Relaxed crystal structures

TeO2 (P42/mbc), relaxed in r2SCAN+rVV10:
{"group": "P4_2/mbc", "cell": {"a": 8.481, "c": 5.328}, "sites": [["Te", "8h", 0.1498, 0.1871, 0], ["O", "8g", 0.3531, 0.8531, 0.25], ["O", "8h", 0.4336, 0.3349, 0]]}

TeO2 (Ia-3), relaxed in r2SCAN+rVV10:
{"group": "Ia-3", "cell": {"a": 11.375}, "sites": [["Te", "8a", 0, 0, 0], ["Te", "24d", 0.2055, 0, 0.25], ["O", "48e", 0.4286, 0.1408, 0.3972], ["O", "16c", 0.1625, 0.1625, 0.1625]]}

Te16O33 (P1), relaxed in r2SCAN+rVV10:
{"group": "P1", "cell": {"a": 9.769, "b": 8.585, "c": 8.778, "alpha": 90.44, "beta": 89.24, "gamma": 90.65}, "sites": [["Te", "1a", 0.4874, 0.1014, 0.0642], ["Te", "1a", 0.9801, 0.1112, 0.0463], ["Te", "1a", 0.4837, 0.1108, 0.5589], ["Te", "1a", 0.9805, 0.1122, 0.5477], ["Te", "1a", 0.2612, 0.9026, 0.315], ["Te", "1a", 0.7573, 0.9054, 0.301], ["Te", "1a", 0.2616, 0.9054, 0.8107], ["Te", "1a", 0.7539, 0.9097, 0.7989], ["Te", "1a", 0.0095, 0.6133, 0.1728], ["Te", "1a", 0.5095, 0.6013, 0.174], ["Te", "1a", -0.0013, 0.619, 0.6593], ["Te", "1a", 0.5109, 0.6042, 0.6723], ["Te", "1a", 0.2327, 0.4073, 0.4207], ["Te", "1a", 0.7329, 0.4057, 0.4197], ["Te", "1a", 0.2115, 0.4235, 0.8962], ["Te", "1a", 0.734, 0.406, 0.9215], ["O", "1a", 0.4208, 0.302, 0.1986], ["O", "1a", 0.3758, 0.2838, 0.0351], ["O", "1a", 0.8753, 0.2886, 0.0749], ["O", "1a", 0.3759, 0.289, 0.5687], ["O", "1a", 0.8792, 0.2929, 0.5703], ["O", "1a", 0.356, 0.7174, 0.3248], ["O", "1a", 0.8618, 0.7279, 0.3275], ["O", "1a", 0.3523, 0.7172, 0.8224], ["O", "1a", 0.8564, 0.7295, 0.8143], ["O", "1a", 0.1146, 0.7945, 0.1569], ["O", "1a", 0.6096, 0.7878, 0.1536], ["O", "1a", 0.1091, 0.794, 0.6446], ["O", "1a", 0.6077, 0.7898, 0.6484], ["O", "1a", 0.131, 0.2254, 0.3946], ["O", "1a", 0.6296, 0.2237, 0.4044], ["O", "1a", 0.1163, 0.2351, 0.8852], ["O", "1a", 0.6296, 0.2251, 0.9043], ["O", "1a", 0.4388, 0.0215, 0.3673], ["O", "1a", 0.9239, 0.0486, 0.3495], ["O", "1a", 0.433, 0.025, 0.865], ["O", "1a", 0.9201, 0.0472, 0.8491], ["O", "1a", 0.3156, 0.981, 0.1186], ["O", "1a", 0.8176, 0.9652, 0.1011], ["O", "1a", 0.3149, 0.975, 0.6137], ["O", "1a", 0.8107, 0.9745, 0.6004], ["O", "1a", 0.0635, 0.5431, 0.3671], ["O", "1a", 0.5691, 0.5471, 0.3731], ["O", "1a", 0.051, 0.5544, 0.8614], ["O", "1a", 0.5687, 0.5467, 0.8708], ["O", "1a", 0.1723, 0.4764, 0.1052], ["O", "1a", 0.6804, 0.4754, 0.1198], ["O", "1a", 0.1634, 0.4679, 0.6188], ["O", "1a", 0.6775, 0.4709, 0.6197]]}

Te24O49 (P1), relaxed in r2SCAN+rVV10:
{"group": "P1", "cell": {"a": 10.681, "b": 10.779, "c": 13.09, "alpha": 113.76, "beta": 65.6, "gamma": 76.11}, "sites": [["Te", "1a", 0.446, 0.093, 0.9343], ["Te", "1a", 0.4264, 0.1115, 0.2801], ["Te", "1a", 0.4247, 0.1115, 0.6083], ["Te", "1a", 0.9275, 0.111, 0.7759], ["Te", "1a", 0.9284, 0.1154, 0.1102], ["Te", "1a", 0.9297, 0.1107, 0.4416], ["Te", "1a", 0.3092, 0.9049, 0.0849], ["Te", "1a", 0.2972, 0.9035, 0.4144], ["Te", "1a", 0.3048, 0.9073, 0.7516], ["Te", "1a", 0.8077, 0.9091, 0.9185], ["Te", "1a", 0.8081, 0.909, 0.2485], ["Te", "1a", 0.8087, 0.9032, 0.5789], ["Te", "1a", 0.7022, 0.6103, 0.4341], ["Te", "1a", 0.7052, 0.6077, 0.7657], ["Te", "1a", 0.6921, 0.6199, 0.0982], ["Te", "1a", 0.2085, 0.6006, 0.2573], ["Te", "1a", 0.2042, 0.6121, 0.5989], ["Te", "1a", 0.2092, 0.6068, 0.9262], ["Te", "1a", 0.0305, 0.4108, 0.425], ["Te", "1a", 0.0288, 0.4092, 0.7575], ["Te", "1a", 0.0058, 0.4259, 0.0912], ["Te", "1a", 0.5287, 0.4089, 0.256], ["Te", "1a", 0.531, 0.4073, 0.585], ["Te", "1a", 0.5318, 0.4057, 0.9194], ["O", "1a", 0.2604, 0.3466, 0.1854], ["O", "1a", 0.2367, 0.2727, 0.0781], ["O", "1a", 0.2338, 0.2933, 0.4165], ["O", "1a", 0.2314, 0.291, 0.7517], ["O", "1a", 0.7332, 0.2892, 0.9155], ["O", "1a", 0.7362, 0.2927, 0.2529], ["O", "1a", 0.7342, 0.2863, 0.5792], ["O", "1a", -0.0009, 0.724, 0.4739], ["O", "1a", 0.0012, 0.7305, 0.8089], ["O", "1a", -0.0035, 0.7257, 0.1384], ["O", "1a", 0.4973, 0.7321, 0.305], ["O", "1a", 0.496, 0.7274, 0.6432], ["O", "1a", 0.4987, 0.7245, 0.9812], ["O", "1a", 0.7164, 0.7907, 0.4734], ["O", "1a", 0.7192, 0.7874, 0.8035], ["O", "1a", 0.714, 0.7948, 0.135], ["O", "1a", 0.2217, 0.7892, 0.3062], ["O", "1a", 0.2181, 0.7923, 0.6399], ["O", "1a", 0.2233, 0.7866, 0.9695], ["O", "1a", 0.0191, 0.2297, 0.3489], ["O", "1a", 0.0114, 0.2319, 0.6865], ["O", "1a", 0.0056, 0.2383, 0.0188], ["O", "1a", 0.5248, 0.2236, 0.1871], ["O", "1a", 0.5135, 0.2299, 0.5148], ["O", "1a", 0.5119, 0.228, 0.8588], ["O", "1a", 0.4101, 0.0409, 0.1285], ["O", "1a", 0.3944, 0.0519, 0.4675], ["O", "1a", 0.4093, 0.042, 0.7972], ["O", "1a", 0.8998, 0.052, 0.9658], ["O", "1a", 0.9072, 0.0455, 0.2938], ["O", "1a", 0.9033, 0.0468, 0.6295], ["O", "1a", 0.3474, 0.9572, 0.955], ["O", "1a", 0.3225, 0.9769, 0.3003], ["O", "1a", 0.3305, 0.9724, 0.6326], ["O", "1a", 0.8317, 0.9701, 0.7961], ["O", "1a", 0.8371, 0.9703, 0.1258], ["O", "1a", 0.8384, 0.9652, 0.4563], ["O", "1a", 0.7893, 0.5462, 0.5156], ["O", "1a", 0.7924, 0.552, 0.8523], ["O", "1a", 0.7808, 0.5586, 0.1841], ["O", "1a", 0.2957, 0.5501, 0.3465], ["O", "1a", 0.294, 0.5487, 0.6804], ["O", "1a", 0.2956, 0.5416, 0.0089], ["O", "1a", 0.9357, 0.4755, 0.2701], ["O", "1a", 0.9364, 0.464, 0.609], ["O", "1a", 0.9352, 0.4713, 0.9428], ["O", "1a", 0.4444, 0.481, 0.1052], ["O", "1a", 0.44, 0.4745, 0.4405], ["O", "1a", 0.4427, 0.4671, 0.7683]]}

Te24O49 (P1), relaxed in r2SCAN+rVV10:
{"group": "P1", "cell": {"a": 10.981, "b": 13.802, "c": 10.209, "alpha": 116.61, "beta": 75.91, "gamma": 64.98}, "sites": [["Te", "1a", 0.0119, 0.004, 0], ["Te", "1a", 0.019, 0.3322, -0.0063], ["Te", "1a", 0.0093, 0.6691, 0.0094], ["Te", "1a", 0.5182, 0.8379, 0.0101], ["Te", "1a", 0.5269, 0.1641, -0.0014], ["Te", "1a", 0.5219, 0.5, -0.0055], ["Te", "1a", 0.7403, 0.2415, 0.4972], ["Te", "1a", 0.7693, 0.5596, 0.469], ["Te", "1a", 0.736, 0.9104, 0.5086], ["Te", "1a", 0.2358, 0.0774, 0.5019], ["Te", "1a", 0.2429, 0.4046, 0.4956], ["Te", "1a", 0.2412, 0.7398, 0.4978], ["Te", "1a", 0.8652, 0.472, 0.7515], ["Te", "1a", 0.8546, 0.8139, 0.77], ["Te", "1a", 0.8592, 0.1381, 0.7551], ["Te", "1a", 0.3639, 0.305, 0.7558], ["Te", "1a", 0.3386, 0.6385, 0.7646], ["Te", "1a", 0.3558, 0.9738, 0.7583], ["Te", "1a", 0.1373, 0.1934, 0.2556], ["Te", "1a", 0.1447, 0.5267, 0.2552], ["Te", "1a", 0.1391, 0.8621, 0.2575], ["Te", "1a", 0.6301, 0.0264, 0.2617], ["Te", "1a", 0.6422, 0.3624, 0.2543], ["Te", "1a", 0.6403, 0.6931, 0.2523], ["O", "1a", 0.3286, 0.0187, 0.0727], ["O", "1a", 0.0217, 0.1057, 0.1903], ["O", "1a", 0.6473, 0.4978, 0.8291], ["O", "1a", 0.57, 0.7474, 0.7449], ["O", "1a", 0.6413, 0.1665, 0.8305], ["O", "1a", 0.151, 0.3229, 0.8241], ["O", "1a", 0.1342, 0.6648, 0.8352], ["O", "1a", 0.1436, 0.992, 0.8262], ["O", "1a", 0.7778, 0.0852, 0.3195], ["O", "1a", 0.7995, 0.4013, 0.3018], ["O", "1a", 0.7781, 0.7519, 0.3246], ["O", "1a", 0.2762, 0.9155, 0.3277], ["O", "1a", 0.2839, 0.2434, 0.3214], ["O", "1a", 0.2868, 0.5769, 0.3167], ["O", "1a", 0.8645, 0.4476, 0.5545], ["O", "1a", 0.8366, 0.7863, 0.579], ["O", "1a", 0.8531, 0.1163, 0.5615], ["O", "1a", 0.3585, 0.2826, 0.5614], ["O", "1a", 0.3466, 0.6164, 0.5662], ["O", "1a", 0.3527, 0.9532, 0.5642], ["O", "1a", 0.6275, -0.1112, -0.0829], ["O", "1a", 0.3344, 0.3531, 0.0668], ["O", "1a", 0.3334, 0.6896, 0.067], ["O", "1a", 0.8301, 0.8547, 0.0759], ["O", "1a", 0.8352, 0.1877, 0.0631], ["O", "1a", 0.8376, 0.5242, 0.0613], ["O", "1a", 0.7426, 0.6642, 0.9135], ["O", "1a", 0.7523, 1.0049, 0.9153], ["O", "1a", 0.7325, 0.3307, 0.9245], ["O", "1a", 0.2312, 0.4981, 0.9247], ["O", "1a", 0.2322, 0.8272, 0.9214], ["O", "1a", 0.2249, 0.1661, 0.9321], ["O", "1a", 0.0925, 0.1796, 0.434], ["O", "1a", 0.1002, 0.5089, 0.4299], ["O", "1a", 0.0989, 0.8427, 0.4312], ["O", "1a", 0.5967, 0.0232, 0.4496], ["O", "1a", 0.5996, 0.3524, 0.4355], ["O", "1a", 0.6092, 0.6693, 0.4223], ["O", "1a", 0.0215, 0.4397, 0.1888], ["O", "1a", 0.024, 0.7699, 0.1933], ["O", "1a", 0.5183, 0.9382, 0.221], ["O", "1a", 0.5259, 0.2749, 0.194], ["O", "1a", 0.5276, 0.6034, 0.1882], ["O", "1a", 0.5423, 0.3291, 0.6878], ["O", "1a", 0.5657, 0.6298, 0.6541], ["O", "1a", 0.5375, -0.0036, 0.6947], ["O", "1a", 0.0401, 0.1596, 0.6893], ["O", "1a", 0.0488, 0.4888, 0.6861], ["O", "1a", 0.0466, 0.8216, 0.6812]]}

Te24O49 (P1), relaxed in r2SCAN+rVV10:
{"group": "P1", "cell": {"a": 14.571, "b": 8.614, "c": 8.741, "alpha": 90.3, "beta": 89.48, "gamma": 90.44}, "sites": [["Te", "1a", 0.3249, 0.1014, 0.0642], ["Te", "1a", 0.9861, 0.1139, 0.0428], ["Te", "1a", 0.322, 0.1106, 0.5595], ["Te", "1a", 0.9863, 0.1147, 0.5467], ["Te", "1a", 0.1731, 0.9023, 0.3142], ["Te", "1a", 0.5026, 0.9031, 0.3023], ["Te", "1a", 0.1736, 0.9061, 0.8108], ["Te", "1a", 0.5048, 0.9059, 0.8026], ["Te", "1a", 0.0048, 0.6148, 0.1716], ["Te", "1a", 0.3389, 0.6008, 0.1742], ["Te", "1a", 0.9971, 0.622, 0.6584], ["Te", "1a", 0.34, 0.6043, 0.6726], ["Te", "1a", 0.1545, 0.4087, 0.4211], ["Te", "1a", 0.489, 0.4043, 0.4221], ["Te", "1a", 0.1402, 0.4258, 0.8951], ["Te", "1a", 0.4892, 0.4052, 0.9228], ["Te", "1a", 0.653, 0.109, 0.0525], ["Te", "1a", 0.6537, 0.1096, 0.5486], ["Te", "1a", 0.8382, 0.9106, 0.2983], ["Te", "1a", 0.8339, 0.9124, 0.7953], ["Te", "1a", 0.6706, 0.6105, 0.1705], ["Te", "1a", 0.6706, 0.609, 0.6704], ["Te", "1a", 0.8197, 0.4093, 0.4168], ["Te", "1a", 0.8199, 0.4083, 0.9191], ["O", "1a", 0.2815, 0.3052, 0.198], ["O", "1a", 0.2466, 0.2796, 0.0374], ["O", "1a", 0.5841, 0.2882, 0.0771], ["O", "1a", 0.2494, 0.2881, 0.5711], ["O", "1a", 0.5844, 0.2881, 0.5757], ["O", "1a", 0.2373, 0.7181, 0.3271], ["O", "1a", 0.5739, 0.727, 0.3245], ["O", "1a", 0.2346, 0.7184, 0.8239], ["O", "1a", 0.5741, 0.7275, 0.8252], ["O", "1a", 0.0758, 0.7941, 0.154], ["O", "1a", 0.4057, 0.7871, 0.1532], ["O", "1a", 0.0718, 0.795, 0.6431], ["O", "1a", 0.4067, 0.7871, 0.6501], ["O", "1a", 0.0859, 0.2286, 0.3931], ["O", "1a", 0.4191, 0.2242, 0.4045], ["O", "1a", 0.0761, 0.2387, 0.8813], ["O", "1a", 0.4184, 0.2259, 0.9064], ["O", "1a", 0.2914, 0.0231, 0.3666], ["O", "1a", 0.9489, 0.0513, 0.3466], ["O", "1a", 0.2886, 0.0255, 0.8641], ["O", "1a", 0.9449, 0.0514, 0.8449], ["O", "1a", 0.2102, 0.9785, 0.1171], ["O", "1a", 0.5417, 0.9685, 0.1026], ["O", "1a", 0.2095, 0.9742, 0.6127], ["O", "1a", 0.5431, 0.9682, 0.6025], ["O", "1a", 0.0415, 0.5461, 0.3675], ["O", "1a", 0.3794, 0.5469, 0.3744], ["O", "1a", 0.0327, 0.5572, 0.8614], ["O", "1a", 0.378, 0.5451, 0.8724], ["O", "1a", 0.1131, 0.4764, 0.1056], ["O", "1a", 0.454, 0.476, 0.1214], ["O", "1a", 0.1073, 0.4689, 0.6196], ["O", "1a", 0.4509, 0.4689, 0.6222], ["O", "1a", 0.9147, 0.2893, 0.0732], ["O", "1a", 0.9167, 0.2931, 0.5684], ["O", "1a", 0.9071, 0.7324, 0.3275], ["O", "1a", 0.9036, 0.7338, 0.8148], ["O", "1a", 0.7409, 0.7894, 0.1468], ["O", "1a", 0.7392, 0.7898, 0.6435], ["O", "1a", 0.7498, 0.2298, 0.3937], ["O", "1a", 0.7494, 0.2296, 0.8962], ["O", "1a", 0.6144, 0.0473, 0.3504], ["O", "1a", 0.6151, 0.0468, 0.8525], ["O", "1a", 0.8784, 0.9669, 0.0971], ["O", "1a", 0.8732, 0.9753, 0.596], ["O", "1a", 0.7086, 0.5477, 0.3695], ["O", "1a", 0.7099, 0.5489, 0.8693], ["O", "1a", 0.7816, 0.4717, 0.1189], ["O", "1a", 0.7816, 0.4714, 0.6177]]}
